Relaxed crystal structures

OsSb2 (Pnnm), relaxed in r2SCAN:
{"group": "Pnnm", "cell": {"a": 5.966, "b": 6.723, "c": 3.243}, "sites": [["Os", "2a", 0, 0, 0], ["Sb", "4g", 0.1819, 0.3589, 0]]}

Pt2OsS6 (C2/m), relaxed in r2SCAN:
{"group": "C2/m", "cell": {"a": 15.444, "b": 3.616, "c": 5.725, "beta": 98.27}, "sites": [["Os", "2a", 0, 0, 0], ["Pt", "4i", 0.1545, 0.5, 0.5563], ["S", "4i", 0.0672, 0, 0.384], ["S", "4i", 0.0878, 0.5, 0.908], ["S", "4i", 0.2465, 0, 0.7336]]}

Nb3SbS6 (P-62m), relaxed in r2SCAN:
{"group": "P-62m", "cell": {"a": 5.811, "c": 7.015}, "sites": [["Nb", "3f", 0.3326, 0, 0], ["Sb", "1b", 0, 0, 0.5], ["S", "6i", 0.6698, 0, 0.2244]]}

Nb3SbS6 (Cm), relaxed in r2SCAN:
{"group": "Cm", "cell": {"a": 5.824, "b": 10.087, "c": 7.205, "beta": 105.65}, "sites": [["Nb", "2a", 0, 0, 0], ["Nb", "4b", -0.0014, 0.3338, -0.0004], ["Sb", "2a", 0.1553, 0, 0.4685], ["S", "2a", 0.7327, 0, 0.2269], ["S", "4b", 0.7458, 0.3285, 0.2264], ["S", "2a", 0.5908, 0, 0.7743], ["S", "4b", 0.5902, 0.3332, 0.7742]]}

Ta3SbS6 (Cm), relaxed in r2SCAN:
{"group": "Cm", "cell": {"a": 5.782, "b": 10.015, "c": 7.299, "beta": 105.34}, "sites": [["Ta", "2a", 0, 0, 0], ["Ta", "4b", -0.0019, 0.3338, -0.0015], ["Sb", "2a", 0.1521, 0, 0.4607], ["S", "2a", 0.7287, 0, 0.2231], ["S", "4b", 0.7457, 0.3272, 0.2226], ["S", "2a", 0.5923, 0, 0.7768], ["S", "4b", 0.5905, 0.3335, 0.7767]]}

V3SbS6 (Cm), relaxed in r2SCAN:
{"group": "Cm", "cell": {"a": 5.671, "b": 9.813, "c": 7.068, "beta": 105.63}, "sites": [["V", "2a", 0, 0, 0], ["V", "4b", -0.0018, 0.3341, 0.0025], ["Sb", "2a", 0.1602, 0, 0.4833], ["S", "2a", 0.7382, 0, 0.2154], ["S", "4b", 0.7372, 0.3329, 0.2151], ["S", "2a", 0.5957, 0, 0.7891], ["S", "4b", 0.593, 0.3347, 0.7882]]}

Nb3SbS6 (P6322), relaxed in r2SCAN:
{"group": "P6_322", "cell": {"a": 5.819, "c": 13.882}, "sites": [["Nb", "2a", 0, 0, 0], ["Nb", "4f", "1/3", "2/3", -0.0009], ["Sb", "2c", "1/3", "2/3", 0.25], ["S", "12i", 0.3325, 0.0027, 0.3872]]}

Nb3SbS6 (P63/mcm), relaxed in r2SCAN:
{"group": "P6_3/mcm", "cell": {"a": 5.814, "c": 13.892}, "sites": [["Nb", "2a", 0, 0, 0.25], ["Nb", "4c", "1/3", "2/3", 0.25], ["Sb", "2b", 0, 0, 0], ["S", "12k", 0.3375, 0, 0.1371]]}
